Relaxed surfaces of MnGa3Nb11WO36 (P1)

Miller indices refer to the conventional cell with roughly a = 8.5 Å, b = 9.8 Å, c = 7.4 Å, alpha = 88.5°, beta = 85.1°, gamma = 89.8°. A slab's termination, or an adsorbate's site, needn't be the most stable one. Unless it was free, the lattice is the bulk crystal's, which may come from another functional.

A (001) slab (6 Ga, 2 Mn, 22 Nb, 72 O and 2 W atoms, net moment 10 μB), relaxed in r2SCAN with the first 44 atoms held:
104
Lattice="8.4924 0 0 0.0547 9.8175 0 0 0 29.7462" pbc="T T F"
O 4.302 1.859 12.415
O 7.188 6.129 12.381
O 4.304 6.802 12.393
O 7.13 1.209 12.479
O 1.288 1.563 12.642
O 1.344 6.459 12.553
Nb 5.439 5.202 12.726
Nb 5.388 0.238 12.757
Nb 2.881 2.832 13.04
Nb 2.862 7.646 13.131
Nb 7.978 2.7 13.278
Nb 8.026 7.56 13.269
O 1.049 8.881 13.347
O 1.032 4.102 13.478
O 3.759 4.403 13.479
O 3.732 9.26 13.491
O 6.505 3.74 13.558
O 6.554 8.596 13.557
O 5.621 6.035 14.741
O 5.561 1.021 14.77
O 2.763 2.117 14.837
Mn 1.354 0.534 14.858
Ga 1.352 5.369 14.891
O 2.729 6.75 14.861
O 8.408 2.074 15.005
O 8.507 6.74 14.962
O 4.567 3.849 16.136
O 4.498 8.703 16.136
O 1.639 8.754 16.131
O 7.49 9.268 16.107
O 1.547 4.049 16.198
O 7.41 4.388 16.164
Nb 5.783 5.376 16.396
Nb 5.784 0.48 16.454
Nb 3.162 2.845 16.724
W 3.134 7.787 16.808
Nb 8.374 2.94 16.946
Nb 8.377 7.822 16.953
O 4.103 1.326 17.177
O 6.854 1.926 17.213
O 4.061 6.288 17.185
O 6.854 6.861 17.204
O 1.353 1.562 17.326
O 1.426 6.512 17.331
O 5.098 0.863 7.209
O 5.137 5.822 7.274
O 0.951 3.122 8.507
O 1.054 8.063 8.5
O 3.817 3.642 8.625
O 3.789 8.525 8.644
O 6.809 8.79 8.605
O 6.783 3.925 8.678
Nb 5.199 0.223 8.772
Nb 5.194 5.075 8.795
Nb 2.534 2.647 9.47
W 2.532 7.601 9.479
O 3.555 1.132 9.575
O 6.526 1.444 9.594
Nb 7.865 2.699 9.573
O 3.487 6.098 9.596
Nb 7.829 7.591 9.57
O 6.499 6.381 9.686
O 0.86 6.198 10.004
O 0.816 1.255 10.086
O 2.359 3.655 11.149
O 5.245 4.51 11.128
O 2.393 8.516 11.085
O 5.302 9.394 11.142
O 8.132 8.493 11.249
O 8.146 3.61 11.276
Ga 0.962 5.009 11.415
Ga 0.872 0.093 11.503
O 5.891 4.497 18.432
O 5.925 9.369 18.443
O 2.983 3.749 18.522
Ga 1.678 5.102 18.544
O 2.998 8.667 18.484
Ga 1.574 0.29 18.69
O 0.271 3.826 18.658
O 0.292 8.745 18.656
O 7.574 1.432 19.849
O 7.582 6.416 19.784
O 4.904 6.789 19.847
O 4.883 1.838 19.853
O 1.912 6.395 19.91
Nb 6.017 0.311 20.024
O 1.852 1.583 20.012
Nb 6.057 5.205 20.018
Nb 3.502 2.883 20.606
Nb 3.528 7.794 20.586
Nb 0.066 7.746 20.692
Nb 0.085 2.769 20.779
O 1.739 8.84 20.921
O 4.518 4.41 20.99
O 4.526 9.285 21.043
O 7.245 4.033 21.103
O 1.728 3.974 21.151
O 7.228 8.919 21.165
Ga 1.884 5.687 21.693
Mn 1.942 0.677 22.018
O 3.289 6.798 22.137
O 3.386 2.019 22.181
O 0.418 6.688 22.185
O 0.315 1.84 22.296

A (1-10) slab (6 Ga, 2 Mn, 22 Nb, 72 O and 2 W atoms, net moment 10 μB), relaxed in r2SCAN with the first 44 atoms held:
104
Lattice="7.3824 0 0 -0.9973 12.9785 0 0 0 27.1142" pbc="T T F"
O 5.098 12.014 11.229
O 4.882 2.634 11.315
O 6.577 9.693 11.549
W 1.927 0.791 11.579
Nb 5.621 0.793 11.651
O 1.764 8.355 11.807
Ga -0.2 3.63 11.918
O 3.4 5.777 11.931
Nb 0.878 10.085 11.987
Nb 4.538 10.243 12.033
O 0.403 12.137 12.039
O -0.074 1.689 12.051
Ga 3.665 3.873 12.059
Nb 1.657 6.579 12.3
Nb 5.346 6.737 12.344
O 2.87 10.741 12.452
O 5.716 4.687 12.579
O 4.439 8.354 12.723
O 1.086 4.599 12.865
O -0.295 7.061 12.991
O 2.347 1.347 13.241
O 4.991 0.433 13.327
O 5.395 10.681 13.787
O 0.652 9.759 13.924
O 3.482 4.008 13.978
O 2.13 6.688 14.293
O 5.964 2.682 14.435
O 4.843 6.371 14.478
O 0.044 0.333 14.704
Nb 5.412 4.406 14.826
Nb 1.723 4.496 14.845
O 1.628 12.074 14.968
O -0.21 5.16 15.116
Mn -0.353 7.275 15.092
O 3.234 9.51 15.11
Nb 1.689 0.852 15.175
Nb 5.383 0.926 15.215
Ga 3.614 7.627 15.173
O 1.285 2.776 15.274
Nb 1.536 10.336 15.498
O 3.73 1.453 15.603
Nb 5.213 10.481 15.59
O 5.456 8.503 15.861
O 4.219 12.038 15.941
O 5.78 3.156 7.395
O 2.918 9.866 7.597
O 0.778 1.82 7.729
O 5.22 8.31 7.926
O 6.731 6.049 8.078
O -0.748 10.692 8.08
O 1.651 4.53 8.249
O 4.414 12.02 8.186
O 1.622 12.164 8.188
Mn 7.268 0.067 8.434
O 3.113 6.714 8.361
O 0.896 8.278 8.378
Nb 4.601 10.084 8.367
Nb 1.124 10.343 8.36
O 3.464 2.083 8.674
Nb 1.255 6.453 8.669
Nb 5.062 6.558 8.726
Ga 4.019 0.236 8.86
Nb 1.621 2.799 8.955
Nb 5.403 3.075 9.057
O 4.561 4.779 9.386
O 5.707 1.088 9.526
O 1.101 0.886 9.945
O -0.215 3.504 10.019
O 4.245 9.74 10.152
O 1.431 10.392 10.15
O 1.033 6.161 10.527
O 5.548 7.021 10.53
O 3.576 0.292 10.871
O 2.252 2.89 11.111
O 1.064 8.355 16.33
O -0.412 10.811 16.344
O 2.041 5.088 16.622
O 4.952 4.338 16.673
O 1.557 0.587 17.078
O 5.887 1.295 17.201
O 6.243 6.524 17.162
O 3.428 7.705 17.183
O 1.961 10.432 17.479
O 5.024 10.053 17.939
Nb 5.437 7.91 17.963
W 1.774 8.297 18.076
Ga -0.51 10.679 18.224
O 1.449 2.864 18.431
Nb 1.623 4.667 18.423
Nb 5.295 4.838 18.532
O -0.163 8.87 18.578
Ga 3.408 10.768 18.613
O 1.413 6.765 18.833
Nb 1.532 0.87 18.907
Nb 5.408 1.188 18.953
O -0.296 4.814 19.02
O 3.283 4.88 19.124
O 5.095 3.111 19.209
O 0.165 11.978 19.218
O 4.092 12.295 19.189
O 5.01 6.743 19.315
O 2.75 9.157 19.386
O 3.25 1.089 19.459
O 7.098 1.233 19.743

A (110) slab (6 Ga, 2 Mn, 22 Nb, 72 O and 2 W atoms, net moment 10 μB), relaxed in r2SCAN with the first 44 atoms held:
104
Lattice="7.3824 0 0 0.4971 12.9356 0 0 0 27.1244" pbc="T T F"
O 2.64 12.25 11.186
O 3.344 2.72 11.327
W 2.925 0.994 11.631
Nb 6.618 1.066 11.64
O 4.727 5.072 11.57
O 7.266 6.381 11.821
Ga 5.358 11.069 11.818
O 4.546 0.154 12.002
Nb 6.38 4.61 12.034
Nb 2.686 4.561 12.102
O 1.45 8.827 12.057
O 5.988 2.671 12.243
Mn 1.392 10.936 12.155
Nb 7.091 8.139 12.281
Nb 3.402 8.072 12.432
O 1.041 4.018 12.545
O 3.875 10.059 12.617
O 2.574 6.376 12.709
O 6.587 10.196 12.958
O 5.144 7.589 13.17
O 7.093 0.39 13.316
O 2.398 1.209 13.313
O 3.623 4.097 13.808
O 6.214 5.054 13.987
O 7.46 8.069 14.344
O 1.535 10.648 14.25
O 2.831 8.339 14.473
O 3.963 12.029 14.555
O 4.864 1.412 14.756
Nb 3.467 10.282 14.867
O 7.39 2.723 15.011
Nb 7.156 10.25 14.953
Ga 5.41 7.434 15.072
Nb 6.533 0.923 15.186
O 1.533 5.347 15.166
O 5.226 9.353 15.222
Nb 2.872 0.855 15.336
Ga 1.545 7.259 15.292
O 6.634 11.936 15.447
Nb 7.207 4.476 15.475
Nb 3.531 4.364 15.605
O 1.189 0.363 15.659
O 2.647 2.722 15.944
O 4.01 6.345 15.887
O 3.48 11.796 7.323
O 0.717 4.892 7.646
O 5.341 0.061 7.746
O 2.991 6.4 7.96
O 6.61 2.561 8.081
O 4.593 8.649 8.07
O 6.834 10.198 8.241
O 2.007 2.771 8.282
O 4.442 3.752 8.274
Nb 2.574 4.559 8.434
Nb 6.468 4.562 8.429
O 5.995 6.449 8.492
O 0.904 7.97 8.543
Ga 4.788 1.755 8.56
O 1.165 12.711 8.703
Nb 2.962 8.193 8.794
Nb 6.494 8.334 8.759
Ga 0.694 1.659 8.883
Nb 3.14 11.85 8.989
Nb 6.675 11.938 8.976
O 2.449 9.998 9.197
O 3.282 0.833 9.47
O 5.859 1.002 9.909
O 4.929 11.263 9.928
O 6.953 4.303 10.148
O 2.329 4.949 10.189
O 3.545 7.821 10.572
O 6.282 8.687 10.615
O 0.914 1.588 10.834
O 7.167 11.81 11.018
O 6.669 6.565 16.202
O 5.224 3.857 16.32
O 7.656 9.736 16.731
O 3.115 10.533 16.687
O 3.667 0.432 17.066
O 6.509 1.068 17.174
O 1.684 7.141 17.229
O 7.395 4.404 17.383
O 2.886 4.825 17.605
O 4.148 8.284 17.888
W 3.574 6.538 18.112
Ga 5.572 3.791 18.232
Nb 7.339 6.52 18.196
O 5.327 5.708 18.489
Nb 3.624 10.205 18.495
Nb 7.455 10.038 18.585
O 4.068 2.722 18.732
Mn 1.441 3.686 18.734
Nb 3.513 0.926 18.829
O 5.626 10.286 18.816
Nb 6.976 0.881 18.919
O 0.503 11.871 18.966
O 7.129 8.166 19.069
O 1.646 1.406 19.15
O 2.008 9.643 19.182
O 3.568 11.906 19.233
O 6.816 2.785 19.261
O 0.687 5.508 19.457
O 5.275 0.548 19.669
O 3.036 6.638 19.715
